Relaxed surfaces of ScZr6N8 (Fm-3m)

Miller indices refer to the conventional cell with roughly a = 9.1 Å. A slab's termination, or an adsorbate's site, needn't be the most stable one. Unless it was free, the lattice is the bulk crystal's, which may come from another functional.

A (100) slab with O added as an adsorbate (16 N, 1 O, 2 Sc and 12 Zr atoms), relaxed in r2SCAN with the first 15 atoms held:
31
Lattice="6.4192 0 0 0 6.4192 0 0 0 21.8934" pbc="T T F"
Sc 0 0 6.282
Zr 3.21 0 6.331
Zr 0 3.21 6.331
N 1.52 1.52 6.358
N 4.899 1.52 6.358
N 1.52 4.899 6.358
N 4.899 4.899 6.358
N 0 0 8.435
N 3.21 0 8.52
Zr 1.605 1.605 8.52
Zr 4.814 1.605 8.52
N 0 3.21 8.52
Zr 1.605 4.814 8.52
Zr 4.814 4.814 8.52
N 3.21 3.21 8.604
Zr 3.21 0.099 10.795
Zr 0 3.1 10.835
Sc 3.21 3.221 10.82
N 1.629 4.771 10.832
N 4.79 4.771 10.832
N 1.676 1.677 10.92
N 4.743 1.677 10.92
N 3.21 3.448 12.947
Zr 1.589 4.885 12.897
Zr 4.83 4.885 12.897
N 3.21 6.308 12.908
N 0 3.201 13.116
Zr 1.682 1.622 13.29
Zr 4.737 1.622 13.29
N 0 0.055 13.383
O 3.21 1.63 14.638

A (100) slab with O added as an adsorbate (16 N, 1 O, 2 Sc and 12 Zr atoms), relaxed in r2SCAN with the first 15 atoms held:
31
Lattice="6.4192 0 0 0 6.4192 0 0 0 21.8934" pbc="T T F"
Sc 0 0 6.282
Zr 3.21 0 6.331
Zr 0 3.21 6.331
N 1.52 1.52 6.358
N 4.899 1.52 6.358
N 1.52 4.899 6.358
N 4.899 4.899 6.358
N 0 0 8.435
N 3.21 0 8.52
Zr 1.605 1.605 8.52
Zr 4.814 1.605 8.52
N 0 3.21 8.52
Zr 1.605 4.814 8.52
Zr 4.814 4.814 8.52
N 3.21 3.21 8.604
N 1.677 1.677 10.741
Zr 3.124 0.055 10.826
Zr 0.055 3.124 10.826
Sc 3.195 3.195 10.838
N 4.755 1.645 10.897
N 4.75 4.75 10.885
N 1.645 4.755 10.897
Zr 4.865 1.551 12.998
N 6.403 3.215 13.045
Zr 4.821 4.821 12.961
Zr 1.551 4.865 12.998
N 3.215 6.403 13.045
N 3.256 3.256 13.096
N 6.373 6.373 13.31
Zr 1.627 1.627 13.616
O 1.747 1.747 15.373

A (100) slab (16 N, 2 Sc and 12 Zr atoms), relaxed in r2SCAN with the first 15 atoms held:
30
Lattice="6.4192 0 0 0 6.4192 0 0 0 21.8934" pbc="T T F"
Sc 0 0 6.282
Zr 3.21 0 6.331
Zr 0 3.21 6.331
N 1.52 1.52 6.358
N 4.899 1.52 6.358
N 1.52 4.899 6.358
N 4.899 4.899 6.358
N 0 0 8.435
N 3.21 0 8.52
Zr 1.605 1.605 8.52
Zr 4.814 1.605 8.52
N 0 3.21 8.52
Zr 1.605 4.814 8.52
Zr 4.814 4.814 8.52
N 3.21 3.21 8.604
Zr 3.21 0.001 10.798
Zr 0 3.208 10.797
Sc 3.21 3.21 10.778
N 1.66 1.659 10.872
N 4.76 1.659 10.872
N 1.659 4.76 10.873
N 4.76 4.76 10.873
Zr 1.58 1.58 12.955
Zr 4.839 1.58 12.955
Zr 1.58 4.839 12.955
Zr 4.839 4.839 12.955
N 0 3.21 13.088
N 3.21 3.209 13.107
N 3.21 6.418 13.087
N 0 0.001 13.295

A (100) slab with CO added as an adsorbate (1 C, 16 N, 1 O, 2 Sc and 12 Zr atoms), relaxed in RPBE with the first 15 atoms held:
32
Lattice="6.4676 0 0 0 6.4676 0 0 0 21.9392" pbc="T T F"
N 0 0 6.154
N 3.234 0 6.311
N 0 3.234 6.311
N 3.234 3.234 6.32
Zr 1.59 1.59 6.487
Zr 4.878 1.59 6.487
Zr 1.59 4.878 6.487
Zr 4.878 4.878 6.487
Zr 3.234 0 8.616
N 1.673 1.673 8.616
N 4.795 1.673 8.616
Zr 0 3.234 8.616
Sc 3.234 3.234 8.616
N 1.673 4.795 8.616
N 4.795 4.795 8.616
N 3.235 3.23 10.79
Zr 1.625 1.604 10.861
Zr 1.615 4.844 10.945
Zr 4.854 4.855 10.874
N 0.006 0.001 11.028
Zr 4.853 1.621 10.96
N 6.46 3.238 11.027
N 3.237 6.454 11.014
N 1.661 1.615 13.005
N 5.025 1.587 13.115
N 1.567 4.999 13.131
N 4.954 4.926 13.191
Sc 6.419 6.436 13.206
Zr 6.302 3.249 13.306
Zr 3.171 6.329 13.287
C 1.791 1.51 14.34
O 1.007 2.258 15.073

A (100) slab with CO added as an adsorbate (1 C, 16 N, 1 O, 2 Sc and 12 Zr atoms), relaxed in RPBE with the first 15 atoms held:
32
Lattice="6.4676 0 0 0 6.4676 0 0 0 21.9392" pbc="T T F"
N 0 0 6.154
N 3.234 0 6.311
N 0 3.234 6.311
N 3.234 3.234 6.32
Zr 1.59 1.59 6.487
Zr 4.878 1.59 6.487
Zr 1.59 4.878 6.487
Zr 4.878 4.878 6.487
Zr 3.234 0 8.616
N 1.673 1.673 8.616
N 4.795 1.673 8.616
Zr 0 3.234 8.616
Sc 3.234 3.234 8.616
N 1.673 4.795 8.616
N 4.795 4.795 8.616
N 3.231 3.234 10.777
Zr 1.605 1.622 10.931
Zr 1.605 4.845 10.929
N 3.233 0 11
Zr 4.857 1.627 10.952
N 0.001 3.233 10.986
Zr 4.857 4.839 10.952
N 6.466 6.467 10.993
Zr 3.267 0 13.144
N 1.51 1.545 13.121
N 4.886 1.498 13.112
N 1.509 4.921 13.121
N 4.887 4.966 13.114
Sc 6.467 0 13.185
Zr 0.084 3.235 13.199
C 5.683 3.241 15.489
O 5.071 3.249 16.459

A (100) slab with H added as an adsorbate (1 H, 16 N, 2 Sc and 12 Zr atoms), relaxed in RPBE with the first 15 atoms held:
31
Lattice="6.4676 0 0 0 6.4676 0 0 0 21.9392" pbc="T T F"
N 0 0 6.154
N 3.234 0 6.311
N 0 3.234 6.311
N 3.234 3.234 6.32
Zr 1.59 1.59 6.487
Zr 4.878 1.59 6.487
Zr 1.59 4.878 6.487
Zr 4.878 4.878 6.487
Zr 3.234 0 8.616
N 1.673 1.673 8.616
N 4.795 1.673 8.616
Zr 0 3.234 8.616
Sc 3.234 3.234 8.616
N 1.673 4.795 8.616
N 4.795 4.795 8.616
Zr 4.845 1.623 10.844
N 3.241 3.226 10.791
Zr 1.603 4.865 10.846
Zr 1.621 1.618 10.917
Zr 4.85 4.847 10.917
N 6.444 0.024 11.023
N 0.008 3.239 11.004
N 3.228 6.46 11.004
N 1.507 1.559 13.138
Zr 0.155 3.279 13.133
N 4.909 4.96 13.138
Zr 3.189 6.312 13.133
Sc 6.436 0.032 13.191
N 1.517 4.95 13.164
N 4.886 1.582 13.268
H 4.183 2.284 13.545

A (100) slab with Cl added as an adsorbate (1 Cl, 16 N, 2 Sc and 12 Zr atoms), relaxed in RPBE with the first 15 atoms held:
31
Lattice="6.4676 0 0 0 6.4676 0 0 0 21.9392" pbc="T T F"
N 0 0 6.154
N 3.234 0 6.311
N 0 3.234 6.311
N 3.234 3.234 6.32
Zr 1.59 1.59 6.487
Zr 4.878 1.59 6.487
Zr 1.59 4.878 6.487
Zr 4.878 4.878 6.487
Zr 3.234 0 8.616
N 1.673 1.673 8.616
N 4.795 1.673 8.616
Zr 0 3.234 8.616
Sc 3.234 3.234 8.616
N 1.673 4.795 8.616
N 4.795 4.795 8.616
N 3.238 3.234 10.788
N 0.001 0 11.005
N 3.238 0 11.029
Zr 1.608 1.631 10.99
Zr 4.872 1.624 10.976
N 0.004 3.234 10.993
Zr 1.608 4.836 10.99
Zr 4.872 4.843 10.976
N 1.603 1.468 13.102
N 4.984 1.562 13.104
N 4.984 4.906 13.104
N 1.603 4.999 13.102
Zr 3.137 0 13.206
Sc 6.465 0 13.228
Zr 6.315 3.234 13.452
Cl 0.019 3.234 15.871

A (100) slab with Cl added as an adsorbate (1 Cl, 16 N, 2 Sc and 12 Zr atoms), relaxed in RPBE with the first 15 atoms held:
31
Lattice="6.4676 0 0 0 6.4676 0 0 0 21.9392" pbc="T T F"
Sc 0 0 6.287
Zr 3.234 0 6.343
Zr 0 3.234 6.343
N 1.535 1.535 6.356
N 4.933 1.535 6.356
N 1.535 4.933 6.356
N 4.933 4.933 6.356
N 0 0 8.457
N 3.234 0 8.537
Zr 1.617 1.617 8.537
Zr 4.851 1.617 8.537
N 0 3.234 8.537
Zr 1.617 4.851 8.537
Zr 4.851 4.851 8.537
N 3.234 3.234 8.616
Sc 3.241 3.241 10.841
Zr 6.431 3.283 10.842
Zr 3.283 6.431 10.842
N 1.67 1.67 10.899
N 4.805 1.666 10.917
N 1.666 4.805 10.917
N 4.789 4.789 10.915
Zr 1.598 1.598 12.975
Zr 4.88 1.576 13.02
Zr 1.576 4.88 13.02
N 3.226 0.003 13.107
N 0.003 3.226 13.107
N 3.196 3.196 13.12
N 0.005 0.005 13.294
Zr 4.856 4.856 13.274
Cl 4.682 4.682 15.745
